NaYPoTe (R-3m)

NaYPoTe was built from NaLuPo2 (R-3m; itself a constructed crystal) by making a 2 + 2 superlattice of Po and Te (0001) planes ({111} on the underlying cubic axes), then replacing Lu by Y.

Method
Structure relaxed by PBEsol in our DFT code. Also run on that structure: the hybrid HSE06 (our DFT code) and r2SCAN (VASP). Relaxed separately: the machine-learned potential PET-MAD-S 1.6+D3(BJ).

Computing times, on virtual CPUs of a shared AMD EPYC server
Method | k-points | One run
PBEsol (our DFT code) | 10×10×10 | 1.8 min on 4 CPUs
r2SCAN (VASP) | 10×10×10 | not given
DSH (our DFT code) | 5×5×5 | 81 s on 8 CPUs
HSE06 (our DFT code) | 5×5×5 | 4.9 min on 8 CPUs
PET-MAD-S 1.6+D3(BJ) | n/a | under 1 s on 1 CPU
One run is the wall time to compute the 8-atom cell from scratch, at fixed geometry with those k-points, plus any analysis of its bands, orbitals and charges, which differs between methods. One run of DSH (our DFT code) leaves out the run for its permittivity.

Spin-orbit coupling is left out of the properties listed below, though the crystal holds Te. Spin-orbit coupling splits the 6p bands of Po by 2 eV or more, so the gaps, masses and densities of states of a method without it are rough.

Structure
Trigonal, R-3m (No. 166, hexagonal axes), with a = 4.406 Å, c = 45.332 Å
Na 3a (0, 0, 0), 3b (0, 0, 1/2)
Y 6c (0, 0, 0.2478)
Te 6c (0, 0, 0.1232)
Po 6c (0, 0, 0.3783)

Y has 3 Po at 3.14 and 3 Te at 3.06 Å.

Properties
Property | Method and value
Band gap (eV) | PBEsol gives 0.85, HSE06 gives 1.56, r2SCAN gives 1.28
Formation energy (eV/atom) | PBEsol gives −1.185, PET-MAD-S 1.6+D3(BJ) gives −1.457
Volume per atom (Å³) | PBEsol gives 31.76, PET-MAD-S 1.6+D3(BJ) gives 31.54
Bulk modulus (GPa) | PET-MAD-S 1.6+D3(BJ) gives 32
Harmonic-mean electron mass (m_e) | PBEsol gives 0.430, r2SCAN gives 0.450
Harmonic-mean hole mass (m_e) | PBEsol gives 0.26, r2SCAN gives 0.31

In PBEsol the gap is indirect; the valence edge is mainly Po p and Te p; the conduction edge is mainly Y d.

Stability
At 0 K, PET-MAD-S 1.6+D3(BJ) finds no imaginary vibration in a supercell of 32 atoms.